Relaxed structures: P63/mmc Ta2GaC(0001) on Fm-3m Co2MnSi(111)

7 cells of Ta2GaC(0001) on 4 of Co2MnSi(111), with [1-540] along [10-1]; the film is strained by −3.8% and −3.8% in the plane and +3.3% along its normal. The learned potential PET-MAD placed the film on the substrate, for up to three pairs of terminations. DFT then relaxed up to 6 Å on each side of the interface, with the rest of the substrate held and the rest of the film rigid, and the same atoms of each slab alone.

The strained slab of P63/mmc Ta2GaC(0001) alone (14 C, 14 Ga and 28 Ta atoms), relaxed in r2SCAN+rVV10:
56
Lattice="7.8814 0 0 -3.9407 6.8255 0 0 0 25.6" pbc="T T F"
Ta 5.362 0.481 6.948
Ta 0.296 1.456 6.948
Ta 3.11 2.432 6.948
Ta -1.956 3.407 6.948
Ta 0.859 4.382 6.948
Ta 3.673 5.357 6.948
Ta -1.393 6.332 6.948
C 3.67 0.811 8.192
C 6.485 1.786 8.192
C 1.418 2.761 8.192
C 4.233 3.736 8.192
C -0.834 4.711 8.192
C 1.981 5.686 8.192
C -3.085 6.662 8.192
Ta 7.045 0.166 9.479
Ta 1.979 1.141 9.479
Ta 4.793 2.116 9.479
Ta -0.273 3.091 9.479
Ta 2.542 4.066 9.479
Ta -2.525 5.041 9.479
Ta 0.29 6.016 9.479
Ga 5.36 0.487 11.701
Ga 0.294 1.463 11.701
Ga 3.109 2.438 11.701
Ga -1.958 3.413 11.701
Ga 0.857 4.388 11.701
Ga 3.672 5.363 11.701
Ga -1.395 6.338 11.701
Ta 7.046 0.164 13.902
Ta 1.979 1.139 13.902
Ta 4.794 2.114 13.902
Ta -0.273 3.089 13.902
Ta 2.542 4.064 13.902
Ta -2.524 5.039 13.902
Ta 0.29 6.014 13.902
C 3.671 0.816 15.206
C 6.485 1.79 15.206
C 1.419 2.766 15.206
C 4.234 3.741 15.206
C -0.833 4.716 15.206
C 1.982 5.691 15.206
C -3.085 6.666 15.206
Ta 5.359 0.492 16.495
Ta 0.292 1.467 16.495
Ta 3.107 2.442 16.495
Ta -1.96 3.417 16.495
Ta 0.855 4.392 16.495
Ta 3.67 5.367 16.495
Ta -1.397 6.342 16.495
Ga 7.054 0.166 18.71
Ga 1.987 1.141 18.71
Ga 4.802 2.116 18.71
Ga -0.265 3.091 18.71
Ga 2.55 4.066 18.71
Ga -2.516 5.041 18.71
Ga 0.298 6.016 18.71

The interface (14 C, 32 Co, 14 Ga, 16 Mn, 16 Si and 28 Ta atoms), relaxed in r2SCAN+rVV10:
120
Lattice="7.8814 0 0 -3.9407 6.8255 0 0 0 40.32" pbc="T T F"
Si 1.97 1.138 7.278
Si 5.911 1.138 7.278
Si 0 4.55 7.278
Si 3.941 4.55 7.278
Co 0 2.275 8.083
Co 3.941 2.275 8.083
Co -1.97 5.688 8.083
Co 1.97 5.688 8.083
Mn 0 0 8.887
Mn 3.941 0 8.887
Mn -1.97 3.413 8.887
Mn 1.97 3.413 8.887
Co 1.97 1.138 9.691
Co 5.911 1.138 9.691
Co 0 4.55 9.691
Co 3.941 4.55 9.691
Si 0 2.275 10.496
Si 3.941 2.275 10.496
Si -1.97 5.688 10.496
Si 1.97 5.688 10.496
Co 0 0 11.3
Co 3.941 0 11.3
Co -1.97 3.413 11.3
Co 1.97 3.413 11.3
Mn 1.97 1.138 12.105
Mn 5.911 1.138 12.105
Mn 0 4.55 12.105
Mn 3.941 4.55 12.105
Co 0 2.275 12.909
Co 3.941 2.275 12.909
Co -1.97 5.688 12.909
Co 1.97 5.688 12.909
Si 0 0 13.713
Si 3.941 0 13.713
Si -1.97 3.413 13.713
Si 1.97 3.413 13.713
Co 1.97 1.137 14.51
Co 5.908 1.136 14.52
Co 0.003 4.55 14.519
Co 3.939 4.553 14.52
Mn 0.005 2.267 15.327
Mn 3.929 2.275 15.326
Mn -1.966 5.696 15.326
Mn 1.97 5.688 15.352
Co 5.91 3.412 16.077
Co 3.947 0.003 16.151
Co 1.964 3.418 16.151
Co 3.94 6.818 16.15
Si 1.971 1.138 16.863
Si 5.909 1.133 16.889
Si 0.003 4.55 16.887
Si 3.936 4.555 16.889
Co 0.032 2.263 17.728
Co 3.915 2.256 17.726
Co -1.978 5.722 17.726
Co 1.968 5.69 17.805
Mn -1.969 3.413 18.417
Mn 3.997 0.056 18.646
Mn 1.894 3.44 18.648
Mn 3.956 6.746 18.647
Co 1.966 1.14 19.157
Co 6.047 1.294 19.187
Co 4.01 4.353 19.185
Co -0.207 4.595 19.183
Ta 0.26 1.484 20.997
Ta 3.109 2.436 21.001
Ta -1.434 6.319 20.997
Ta 5.899 3.413 21.097
Ta 5.313 0.449 21.189
Ta 0.875 4.387 21.194
Ta 3.625 5.402 21.19
C 1.958 1.137 22.33
C 7.023 0.198 22.43
C 4.769 2.108 22.381
C -0.289 3.086 22.381
C 2.552 4.047 22.432
C -2.549 5.044 22.381
C 0.238 5.994 22.431
Ta 3.63 0.82 23.674
Ta 6.465 1.796 23.68
Ta 1.395 2.744 23.674
Ta 4.215 3.729 23.68
Ta -0.868 4.712 23.681
Ta 1.957 5.688 23.741
Ta -3.095 6.673 23.674
Ga 5.335 0.486 25.909
Ga 0.268 1.461 25.909
Ga 3.083 2.436 25.909
Ga 5.898 3.411 25.909
Ga 0.831 4.386 25.909
Ga 3.646 5.361 25.909
Ga -1.42 6.336 25.909
Ta 3.646 0.814 28.11
Ta 6.46 1.789 28.11
Ta 1.394 2.764 28.11
Ta 4.208 3.74 28.11
Ta -0.858 4.715 28.11
Ta 1.957 5.69 28.11
Ta -3.11 6.665 28.11
C 7.026 0.163 29.414
C 1.959 1.138 29.414
C 4.774 2.113 29.414
C -0.292 3.088 29.414
C 2.522 4.063 29.414
C -2.544 5.038 29.414
C 0.27 6.014 29.414
Ta 5.338 0.49 30.704
Ta 0.271 1.465 30.704
Ta 3.086 2.44 30.704
Ta 5.901 3.415 30.704
Ta 0.834 4.39 30.704
Ta 3.649 5.365 30.704
Ta -1.418 6.34 30.704
Ga 3.651 0.809 32.918
Ga 6.466 1.784 32.918
Ga 1.4 2.759 32.918
Ga 4.214 3.734 32.918
Ga -0.852 4.709 32.918
Ga 1.963 5.684 32.918
Ga -3.104 6.659 32.918

The interface (14 C, 32 Co, 14 Ga, 16 Mn, 16 Si and 28 Ta atoms), relaxed in r2SCAN+rVV10:
120
Lattice="7.8814 0 0 -3.9407 6.8255 0 0 0 38.4" pbc="T T F"
Si 1.97 1.138 6.572
Si 5.911 1.138 6.572
Si 0 4.55 6.572
Si 3.941 4.55 6.572
Co 0 2.275 7.376
Co 3.941 2.275 7.376
Co -1.97 5.688 7.376
Co 1.97 5.688 7.376
Mn 0 0 8.181
Mn 3.941 0 8.181
Mn -1.97 3.413 8.181
Mn 1.97 3.413 8.181
Co 1.97 1.138 8.985
Co 5.911 1.138 8.985
Co 0 4.55 8.985
Co 3.941 4.55 8.985
Si 0 2.275 9.79
Si 3.941 2.275 9.79
Si -1.97 5.688 9.79
Si 1.97 5.688 9.79
Co 0 0 10.594
Co 3.941 0 10.594
Co -1.97 3.413 10.594
Co 1.97 3.413 10.594
Mn 1.97 1.138 11.398
Mn 5.911 1.138 11.398
Mn 0 4.55 11.398
Mn 3.941 4.55 11.398
Co 0 2.275 12.203
Co 3.941 2.275 12.203
Co -1.97 5.688 12.203
Co 1.97 5.688 12.203
Si 0 0 13.007
Si 3.941 0 13.007
Si -1.97 3.413 13.007
Si 1.97 3.413 13.007
Co 1.97 1.138 13.821
Co 5.911 1.138 13.813
Co 0 4.55 13.82
Co 3.941 4.551 13.821
Mn -0.002 2.273 14.617
Mn 3.943 2.274 14.616
Mn -1.97 5.688 14.621
Mn 1.97 5.69 14.616
Co 0 0 15.41
Co 3.942 0 15.41
Co -1.97 3.412 15.41
Co 1.971 3.412 15.386
Si 1.973 1.129 16.246
Si 5.911 1.137 16.221
Si -0.008 4.552 16.246
Si 3.946 4.556 16.247
Co -0.009 2.274 17.019
Co 3.945 2.267 17.018
Co -1.97 5.688 17.024
Co 1.975 5.696 17.018
Mn 1.97 3.412 17.721
Mn 0.008 0.014 17.804
Mn 5.894 3.411 17.803
Mn 0.01 6.811 17.803
Co 5.911 1.136 18.576
Co 1.991 1.177 18.627
Co 0.025 4.512 18.627
Co 3.896 4.548 18.628
Ga 4.088 2.197 19.648
Ga -0.142 2.188 19.651
Ga 1.966 5.853 19.651
Ga 1.972 3.412 20.114
Ga -1.955 4.182 20.086
Ga -3.281 6.427 20.085
Ga -0.671 6.455 20.086
Ta 2.562 1.749 22.169
Ta 0.243 3.735 22.173
Ta 3.12 4.751 22.171
Ta -0.305 0.828 22.268
Ta 5.353 2.729 22.265
Ta -1.966 5.688 22.323
Ta 0.875 6.679 22.267
C 3.113 0.164 23.542
C 0.855 2.125 23.469
C 3.648 3.084 23.468
C -1.406 4.048 23.54
C 1.422 5.024 23.47
C 4.217 6.019 23.541
C 5.916 1.135 23.559
Ta 1.412 0.499 24.812
Ta 4.219 1.464 24.81
Ta -0.832 2.439 24.81
Ta 1.976 3.408 24.763
Ta 4.777 4.376 24.812
Ta -0.265 5.351 24.811
Ta 2.538 6.324 24.81
Ga -0.277 0.808 27.018
Ga 2.538 1.783 27.018
Ga 5.353 2.758 27.018
Ga 0.286 3.733 27.018
Ga 3.101 4.708 27.018
Ga -1.966 5.684 27.018
Ga 0.849 6.659 27.018
Ta 1.412 0.487 29.211
Ta 4.227 1.462 29.211
Ta -0.84 2.437 29.211
Ta 1.975 3.412 29.211
Ta 4.79 4.387 29.211
Ta -0.277 5.362 29.211
Ta 2.538 6.337 29.211
C 3.103 0.162 30.527
C 5.918 1.137 30.527
C 0.851 2.112 30.527
C 3.666 3.087 30.527
C -1.401 4.062 30.527
C 1.414 5.037 30.527
C 4.229 6.012 30.527
Ta -0.276 0.814 31.829
Ta 2.538 1.789 31.829
Ta 5.353 2.764 31.829
Ta 0.287 3.739 31.829
Ta 3.101 4.715 31.829
Ta -1.965 5.69 31.829
Ta 0.85 6.665 31.829

The strained slab of P63/mmc Ta2GaC(0001) alone (14 C, 14 Ga and 28 Ta atoms), relaxed in r2SCAN+rVV10:
56
Lattice="7.8814 0 0 -3.9407 6.8255 0 0 0 25.6" pbc="T T F"
Ga 1.413 0.487 6.852
Ga 4.227 1.462 6.852
Ga -0.839 2.437 6.852
Ga 1.976 3.412 6.852
Ga 4.79 4.387 6.852
Ga -0.276 5.362 6.852
Ga 2.539 6.337 6.852
Ta -0.282 0.816 9.11
Ta 2.533 1.791 9.11
Ta 5.347 2.766 9.11
Ta 0.281 3.741 9.11
Ta 3.095 4.716 9.11
Ta -1.971 5.691 9.11
Ta 0.844 6.667 9.11
C 3.097 0.161 10.395
C 5.912 1.136 10.395
C 0.845 2.111 10.395
C 3.66 3.086 10.395
C -1.407 4.061 10.395
C 1.408 5.036 10.395
C 4.223 6.011 10.395
Ta 1.41 0.482 11.686
Ta 4.224 1.457 11.686
Ta -0.842 2.432 11.686
Ta 1.972 3.407 11.686
Ta 4.787 4.382 11.686
Ta -0.279 5.357 11.686
Ta 2.535 6.332 11.686
Ga -0.28 0.807 13.9
Ga 2.535 1.782 13.9
Ga 5.35 2.757 13.9
Ga 0.283 3.732 13.9
Ga 3.098 4.708 13.9
Ga -1.969 5.683 13.9
Ga 0.846 6.658 13.9
Ta 1.409 0.486 16.092
Ta 4.224 1.461 16.092
Ta -0.843 2.436 16.092
Ta 1.972 3.411 16.092
Ta 4.787 4.386 16.092
Ta -0.28 5.362 16.092
Ta 2.535 6.337 16.092
C 3.1 0.161 17.408
C 5.915 1.136 17.408
C 0.848 2.111 17.408
C 3.663 3.086 17.408
C -1.404 4.061 17.408
C 1.411 5.036 17.408
C 4.226 6.011 17.408
Ta -0.28 0.813 18.711
Ta 2.535 1.788 18.711
Ta 5.35 2.763 18.711
Ta 0.283 3.738 18.711
Ta 3.098 4.714 18.711
Ta -1.968 5.689 18.711
Ta 0.847 6.664 18.711
